Relaxed surfaces of BiAlCl6 (P21/c)

Miller indices refer to the conventional cell with roughly a = 7.7 Å, b = 12.0 Å, c = 10.4 Å, beta = 95.1°. A slab's termination, or an adsorbate's site, needn't be the most stable one. Unless it was free, the lattice is the bulk crystal's, which may come from another functional.

A (10-2) slab (20 Al, 20 Bi and 120 Cl atoms), relaxed in r2SCAN+rVV10 with the first 64 atoms held:
160
Lattice="11.8208 0 0 0 17.8135 0 0 0 37.4382" pbc="T T F"
Al 9.107 0.906 14.628
Al 8.624 9.813 14.628
Cl 1.63 5.492 14.734
Cl 8.404 7.678 14.744
Cl 4.28 14.399 14.734
Cl 9.328 16.585 14.744
Bi 11.378 7.196 14.893
Bi 6.353 16.103 14.893
Cl 7.02 1.273 14.961
Cl 10.712 10.18 14.961
Cl 5.072 6.246 15.866
Cl 0.838 15.153 15.866
Cl 1.93 8.683 16.001
Cl 3.98 17.589 16.001
Cl 10.28 1.865 16.15
Cl 7.452 10.772 16.15
Cl 1.541 2.254 16.97
Cl 4.369 11.161 16.97
Cl 7.84 4.343 17.12
Cl 9.891 13.25 17.12
Cl 10.983 6.78 17.254
Cl 6.748 15.687 17.254
Cl 4.801 2.846 18.16
Bi 5.467 5.83 18.227
Cl 1.109 11.753 18.16
Bi 0.443 14.737 18.227
Cl 2.493 5.348 18.376
Cl 7.541 7.534 18.386
Cl 3.417 14.255 18.376
Cl 10.19 16.441 18.386
Al 2.714 3.213 18.492
Al 3.197 12.12 18.492
Al 8.624 3.512 18.946
Al 9.107 12.418 18.946
Cl 8.404 1.377 19.062
Cl 4.28 8.097 19.052
Cl 9.328 10.283 19.062
Cl 1.63 17.004 19.052
Bi 11.378 0.895 19.211
Bi 6.353 9.801 19.211
Cl 10.712 3.878 19.279
Cl 7.02 12.785 19.279
Cl 0.838 8.851 20.184
Cl 5.072 17.758 20.184
Cl 1.93 2.381 20.319
Cl 3.98 11.288 20.319
Cl 7.452 4.47 20.468
Cl 10.28 13.377 20.468
Cl 4.369 4.859 21.288
Cl 1.541 13.766 21.288
Cl 9.891 6.948 21.438
Cl 7.84 15.855 21.438
Cl 10.983 0.479 21.572
Cl 6.748 9.385 21.572
Cl 1.109 5.451 22.478
Bi 0.443 8.435 22.545
Cl 4.801 14.358 22.478
Bi 5.467 17.342 22.545
Cl 7.541 1.232 22.704
Cl 3.417 7.953 22.694
Cl 10.19 10.139 22.704
Cl 2.493 16.86 22.694
Al 3.197 5.818 22.81
Al 2.714 14.725 22.81
Cl 5.064 1.227 7.263
Cl 0.847 10.134 7.263
Cl 4.543 5.895 8.192
Cl 1.367 14.801 8.192
Cl 9.926 8.033 8.437
Cl 7.805 16.94 8.437
Cl 1.217 6.503 9.342
Cl 4.694 15.409 9.342
Cl 2.431 0.098 9.61
Bi 5.401 0.601 9.582
Al 3.312 6.855 9.643
Cl 3.479 9.005 9.61
Bi 0.509 9.508 9.582
Al 2.599 15.761 9.643
Cl 7.483 2.262 9.85
Cl 10.249 11.169 9.85
Cl 9.217 5.048 10.195
Al 9.104 7.195 10.239
Cl 8.515 13.955 10.195
Al 8.627 16.102 10.239
Cl 4.235 2.835 10.507
Cl 1.676 11.742 10.507
Bi 6.274 4.585 10.585
Cl 7.028 7.617 10.55
Bi 11.457 13.491 10.585
Cl 10.703 16.524 10.55
Cl 0.811 3.7 11.563
Cl 3.99 6.084 11.561
Cl 5.099 12.606 11.563
Cl 1.92 14.991 11.561
Cl 10.315 8.027 11.8
Cl 7.417 16.934 11.8
Cl 1.572 8.542 12.636
Cl 4.339 17.448 12.636
Cl 9.879 1.735 12.8
Cl 7.852 10.642 12.8
Cl 6.737 4.27 12.949
Cl 10.994 13.177 12.949
Cl 1.099 0.239 13.849
Cl 4.811 9.146 13.849
Bi 0.435 3.232 13.916
Bi 5.475 12.138 13.916
Cl 3.41 2.736 14.066
Cl 10.182 4.926 14.079
Cl 2.5 11.643 14.066
Cl 7.549 13.833 14.079
Al 3.189 0.6 14.171
Al 2.721 9.506 14.171
Al 9.1 6.125 23.267
Al 8.631 15.032 23.267
Cl 4.271 1.798 23.359
Cl 9.32 3.988 23.372
Cl 1.639 10.705 23.359
Cl 8.411 12.895 23.372
Bi 6.346 3.493 23.522
Bi 11.386 12.399 23.522
Cl 7.01 6.486 23.589
Cl 10.722 15.392 23.589
Cl 0.827 2.454 24.49
Cl 5.084 11.361 24.49
Cl 3.969 4.989 24.639
Cl 1.942 13.896 24.639
Cl 10.249 7.089 24.803
Cl 7.482 15.996 24.803
Cl 1.506 7.604 25.638
Cl 4.404 16.511 25.638
Cl 9.901 0.641 25.877
Cl 6.722 3.025 25.875
Cl 7.83 9.547 25.877
Cl 11.01 11.931 25.875
Bi 0.363 2.14 26.853
Cl 10.145 3.889 26.931
Cl 4.793 8.014 26.888
Bi 5.547 11.047 26.853
Cl 7.586 12.796 26.931
Cl 1.117 16.921 26.888
Cl 3.306 1.677 27.243
Al 2.716 8.436 27.2
Cl 2.604 10.583 27.243
Al 3.194 17.343 27.2
Cl 1.572 4.463 27.588
Cl 4.338 13.369 27.588
Cl 8.342 6.626 27.828
Al 8.509 8.776 27.795
Cl 9.39 15.533 27.828
Al 9.222 17.683 27.795
Bi 11.312 6.123 27.857
Bi 6.419 15.03 27.857
Cl 7.127 0.222 28.096
Cl 10.604 9.128 28.096
Cl 1.895 7.598 29.001
Cl 4.016 16.505 29.001
Cl 10.453 0.83 29.246
Cl 7.278 9.737 29.246
Cl 10.974 5.497 30.175
Cl 6.757 14.404 30.175
